Relaxed crystal structures

Co5ZnAl4 (C2/m), relaxed in r2SCAN:
{"group": "C2/m", "cell": {"a": 11.989, "b": 3.993, "c": 4.894, "beta": 105.84}, "sites": [["Zn", "2a", 0, 0, 0], ["Al", "4i", 0.1992, 0, 0.8005], ["Al", "4i", 0.4004, 0, 0.6026], ["Co", "2c", 0, 0, 0.5], ["Co", "4i", 0.2013, 0, 0.3022], ["Co", "4i", 0.3986, 0, 0.1014]]}

MgCo5Al4 (C2/m), relaxed in r2SCAN:
{"group": "C2/m", "cell": {"a": 12.089, "b": 4.025, "c": 4.938, "beta": 105.86}, "sites": [["Mg", "2a", 0, 0, 0], ["Al", "4i", 0.1998, 0, 0.799], ["Al", "4i", 0.4007, 0, 0.6031], ["Co", "2c", 0, 0, 0.5], ["Co", "4i", 0.2033, 0, 0.3046], ["Co", "4i", 0.3963, 0, 0.1036]]}

TiFeCo2Al2 (I4/mmm), relaxed in r2SCAN:
{"group": "I4/mmm", "cell": {"a": 4.066, "c": 17.174}, "sites": [["Al", "2a", 0, 0, 0], ["Al", "2b", 0, 0, 0.5], ["Al", "4e", 0, 0, 0.1661], ["Ti", "4e", 0, 0, 0.3308], ["Fe", "4d", 0, 0.5, 0.25], ["Co", "8g", 0, 0.5, 0.0811]]}

TiFeCo2Al2 (Imm2), relaxed in r2SCAN:
{"group": "Imm2", "cell": {"a": 4.041, "b": 12.153, "c": 5.745}, "sites": [["Al", "2a", 0, 0, -0.0057], ["Ti", "4d", 0, 0.3328, -0.0004], ["Al", "2a", 0, 0, 0.5], ["Al", "4d", 0, 0.3333, 0.4963], ["Co", "2b", 0, 0.5, 0.7451], ["Fe", "4d", 0, 0.1664, 0.7477], ["Co", "2b", 0, 0.5, 0.2494], ["Co", "4d", 0, 0.1647, 0.246]]}

TiFeCo2Al2 (P-3m1), relaxed in r2SCAN:
{"group": "P-3m1", "cell": {"a": 4.052, "c": 4.951}, "sites": [["Ti", "1a", 0, 0, 0], ["Fe", "1b", 0, 0, 0.5], ["Co", "2d", "1/3", "2/3", 0.1642], ["Al", "2d", "1/3", "2/3", 0.6611]]}

TiFeCo2Al2 (P-3m1), relaxed in PBE:
{"group": "P-3m1", "cell": {"a": 4.09, "c": 4.986}, "sites": [["Ti", "1a", 0, 0, 0], ["Fe", "1b", 0, 0, 0.5], ["Co", "2d", "1/3", "2/3", 0.1657], ["Al", "2d", "1/3", "2/3", 0.6629]]}

TiFeCo2Al2 (P3m1), relaxed in PBE:
{"group": "P3m1", "cell": {"a": 4.071, "c": 5.032}, "sites": [["Ti", "1a", 0, 0, 0], ["Co", "1a", 0, 0, 0.4965], ["Fe", "1b", "1/3", "2/3", 0.1625], ["Al", "1b", "1/3", "2/3", 0.6609], ["Co", "1c", "2/3", "1/3", 0.8289], ["Al", "1c", "2/3", "1/3", 0.332]]}

ScCo3Al2 (P-3m1), relaxed in PBE:
{"group": "P-3m1", "cell": {"a": 4.153, "c": 5.115}, "sites": [["Sc", "1a", 0, 0, 0], ["Co", "1b", 0, 0, 0.5], ["Co", "2d", "1/3", "2/3", 0.1788], ["Al", "2d", "1/3", "2/3", 0.6621]]}

TiFeCo3Al3 (R3m), relaxed in PBE:
{"group": "R3m", "cell": {"a": 4.068, "c": 19.994}, "sites": [["Ti", "3a", 0, 0, 0], ["Co", "3a", 0, 0, 0.125], ["Al", "3a", 0, 0, 0.2489], ["Fe", "3a", 0, 0, 0.3743], ["Al", "3a", 0, 0, 0.4989], ["Co", "3a", 0, 0, 0.6231], ["Al", "3a", 0, 0, 0.7494], ["Co", "3a", 0, 0, 0.8737]]}

Ti2Fe2Co5Al5 (R-3m), relaxed in r2SCAN:
{"group": "R-3m", "cell": {"a": 4.033, "c": 34.786}, "sites": [["Co", "3a", 0, 0, 0], ["Ti", "6c", 0, 0, 0.0723], ["Co", "6c", 0, 0, 0.1431], ["Al", "6c", 0, 0, 0.2137], ["Co", "6c", 0, 0, 0.286], ["Al", "6c", 0, 0, 0.3568], ["Fe", "6c", 0, 0, 0.4286], ["Al", "3b", 0, 0, 0.5]]}

TiFeCo2Al2 (P3m1), relaxed in r2SCAN:
{"group": "P3m1", "cell": {"a": 4.037, "c": 4.987}, "sites": [["Ti", "1a", 0, 0, 0], ["Co", "1a", 0, 0, 0.497], ["Fe", "1b", "1/3", "2/3", 0.162], ["Al", "1b", "1/3", "2/3", 0.6595], ["Co", "1c", "2/3", "1/3", 0.8295], ["Al", "1c", "2/3", "1/3", 0.3335]]}
